Relaxed structures from a DFT study of RuAl (Pm-3m); in tension along [100]

They can include metastable forms, forms that only their symmetry keeps from distorting, and reference structures, such as a clean host or a free molecule. Many lattices were held, and may come from another functional.

The crystal (RuAl), relaxed in r2SCAN with its tensile strain held at 1% and its other strains free:
{"group": "P4/mmm", "cell": {"a": 2.972, "c": 3.011}, "sites": [["Al", "1d", 0.5, 0.5, 0.5], ["Ru", "1a", 0, 0, 0]]}

The crystal (RuAl), relaxed in r2SCAN with its tensile strain held at 2.5% and its other strains free:
{"group": "P4/mmm", "cell": {"a": 2.958, "c": 3.055}, "sites": [["Al", "1d", 0.5, 0.5, 0.5], ["Ru", "1a", 0, 0, 0]]}

The crystal (RuAl), relaxed in r2SCAN with its tensile strain held at 5% and its other strains free:
{"group": "P4/mmm", "cell": {"a": 2.937, "c": 3.13}, "sites": [["Al", "1d", 0.5, 0.5, 0.5], ["Ru", "1a", 0, 0, 0]]}

The crystal (RuAl), relaxed in r2SCAN with its tensile strain held at 7.5% and its other strains free:
{"group": "P4/mmm", "cell": {"a": 2.917, "c": 3.205}, "sites": [["Al", "1d", 0.5, 0.5, 0.5], ["Ru", "1a", 0, 0, 0]]}

The crystal (RuAl), relaxed in r2SCAN with its tensile strain held at 10% and its other strains free:
{"group": "P4/mmm", "cell": {"a": 2.898, "c": 3.279}, "sites": [["Al", "1d", 0.5, 0.5, 0.5], ["Ru", "1a", 0, 0, 0]]}

The crystal (RuAl), relaxed in r2SCAN with its tensile strain held at 12.5% and its other strains free:
{"group": "P4/mmm", "cell": {"a": 2.88, "c": 3.354}, "sites": [["Al", "1d", 0.5, 0.5, 0.5], ["Ru", "1a", 0, 0, 0]]}

The crystal (RuAl), relaxed in r2SCAN with its tensile strain held at 15% and its other strains free:
{"group": "P4/mmm", "cell": {"a": 2.862, "c": 3.428}, "sites": [["Al", "1d", 0.5, 0.5, 0.5], ["Ru", "1a", 0, 0, 0]]}

The crystal (RuAl), relaxed in r2SCAN with its tensile strain held at 17.5% and its other strains free:
{"group": "P4/mmm", "cell": {"a": 2.84, "c": 3.503}, "sites": [["Al", "1d", 0.5, 0.5, 0.5], ["Ru", "1a", 0, 0, 0]]}

The crystal (RuAl), relaxed in r2SCAN with its tensile strain held at 20% and its other strains free:
{"group": "P4/mmm", "cell": {"a": 2.809, "c": 3.577}, "sites": [["Al", "1d", 0.5, 0.5, 0.5], ["Ru", "1a", 0, 0, 0]]}

The crystal (RuAl), relaxed in r2SCAN with its tensile strain held at 18.75% and its other strains free:
{"group": "P4/mmm", "cell": {"a": 2.824, "c": 3.54}, "sites": [["Al", "1d", 0.5, 0.5, 0.5], ["Ru", "1a", 0, 0, 0]]}

The crystal (RuAl), relaxed in r2SCAN with its tensile strain held at 18.12% and its other strains free:
{"group": "P4/mmm", "cell": {"a": 2.833, "c": 3.521}, "sites": [["Al", "1d", 0.5, 0.5, 0.5], ["Ru", "1a", 0, 0, 0]]}

The crystal (RuAl), relaxed in r2SCAN with its tensile strain held at 16.4% and its other strains free:
{"group": "P4/mmm", "cell": {"a": 2.851, "c": 3.47}, "sites": [["Al", "1d", 0.5, 0.5, 0.5], ["Ru", "1a", 0, 0, 0]]}

The crystal (RuAl), relaxed in PBEsol with its tensile strain held at 1% and its other strains free:
{"group": "P4/mmm", "cell": {"a": 2.967, "c": 3.007}, "sites": [["Al", "1d", 0.5, 0.5, 0.5], ["Ru", "1a", 0, 0, 0]]}

The crystal (RuAl), relaxed in PBEsol with its tensile strain held at 2.5% and its other strains free:
{"group": "P4/mmm", "cell": {"a": 2.954, "c": 3.051}, "sites": [["Al", "1d", 0.5, 0.5, 0.5], ["Ru", "1a", 0, 0, 0]]}

The crystal (RuAl), relaxed in PBEsol with its tensile strain held at 5% and its other strains free:
{"group": "P4/mmm", "cell": {"a": 2.932, "c": 3.126}, "sites": [["Al", "1d", 0.5, 0.5, 0.5], ["Ru", "1a", 0, 0, 0]]}

The crystal (RuAl), relaxed in PBEsol with its tensile strain held at 7.5% and its other strains free:
{"group": "P4/mmm", "cell": {"a": 2.911, "c": 3.2}, "sites": [["Al", "1d", 0.5, 0.5, 0.5], ["Ru", "1a", 0, 0, 0]]}

The crystal (RuAl), relaxed in PBEsol with its tensile strain held at 10% and its other strains free:
{"group": "P4/mmm", "cell": {"a": 2.891, "c": 3.275}, "sites": [["Al", "1d", 0.5, 0.5, 0.5], ["Ru", "1a", 0, 0, 0]]}

The crystal (RuAl), relaxed in PBEsol with its tensile strain held at 12.5% and its other strains free:
{"group": "P4/mmm", "cell": {"a": 2.872, "c": 3.349}, "sites": [["Al", "1d", 0.5, 0.5, 0.5], ["Ru", "1a", 0, 0, 0]]}

The crystal (RuAl), relaxed in PBEsol with its tensile strain held at 17.5% and its other strains free:
{"group": "P4/mmm", "cell": {"a": 2.826, "c": 3.498}, "sites": [["Al", "1d", 0.5, 0.5, 0.5], ["Ru", "1a", 0, 0, 0]]}

The crystal (RuAl), relaxed in PBEsol with its tensile strain held at 16.25% and its other strains free:
{"group": "P4/mmm", "cell": {"a": 2.84, "c": 3.461}, "sites": [["Al", "1d", 0.5, 0.5, 0.5], ["Ru", "1a", 0, 0, 0]]}

The crystal (RuAl), relaxed in PBEsol with its tensile strain held at 15% and its other strains free:
{"group": "P4/mmm", "cell": {"a": 2.853, "c": 3.423}, "sites": [["Al", "1d", 0.5, 0.5, 0.5], ["Ru", "1a", 0, 0, 0]]}

The crystal (RuAl), relaxed in RPBE with its tensile strain held at 1% and its other strains free:
{"group": "P4/mmm", "cell": {"a": 3.011, "c": 3.051}, "sites": [["Al", "1d", 0.5, 0.5, 0.5], ["Ru", "1a", 0, 0, 0]]}

The crystal (RuAl), relaxed in RPBE with its tensile strain held at 2.5% and its other strains free:
{"group": "P4/mmm", "cell": {"a": 2.997, "c": 3.096}, "sites": [["Al", "1d", 0.5, 0.5, 0.5], ["Ru", "1a", 0, 0, 0]]}

The crystal (RuAl), relaxed in RPBE with its tensile strain held at 5% and its other strains free:
{"group": "P4/mmm", "cell": {"a": 2.975, "c": 3.171}, "sites": [["Al", "1d", 0.5, 0.5, 0.5], ["Ru", "1a", 0, 0, 0]]}

The crystal (RuAl), relaxed in RPBE with its tensile strain held at 7.5% and its other strains free:
{"group": "P4/mmm", "cell": {"a": 2.955, "c": 3.247}, "sites": [["Al", "1d", 0.5, 0.5, 0.5], ["Ru", "1a", 0, 0, 0]]}

The crystal (RuAl), relaxed in RPBE with its tensile strain held at 10% and its other strains free:
{"group": "P4/mmm", "cell": {"a": 2.935, "c": 3.322}, "sites": [["Al", "1d", 0.5, 0.5, 0.5], ["Ru", "1a", 0, 0, 0]]}

The crystal (RuAl), relaxed in RPBE with its tensile strain held at 12.5% and its other strains free:
{"group": "P4/mmm", "cell": {"a": 2.916, "c": 3.398}, "sites": [["Al", "1d", 0.5, 0.5, 0.5], ["Ru", "1a", 0, 0, 0]]}

The crystal (RuAl), relaxed in RPBE with its tensile strain held at 17.5% and its other strains free:
{"group": "P4/mmm", "cell": {"a": 2.87, "c": 3.549}, "sites": [["Al", "1d", 0.5, 0.5, 0.5], ["Ru", "1a", 0, 0, 0]]}

The crystal (RuAl), relaxed in RPBE with its tensile strain held at 16.25% and its other strains free:
{"group": "P4/mmm", "cell": {"a": 2.884, "c": 3.511}, "sites": [["Al", "1d", 0.5, 0.5, 0.5], ["Ru", "1a", 0, 0, 0]]}

The crystal (RuAl), relaxed in RPBE with its tensile strain held at 15% and its other strains free:
{"group": "P4/mmm", "cell": {"a": 2.896, "c": 3.473}, "sites": [["Al", "1d", 0.5, 0.5, 0.5], ["Ru", "1a", 0, 0, 0]]}
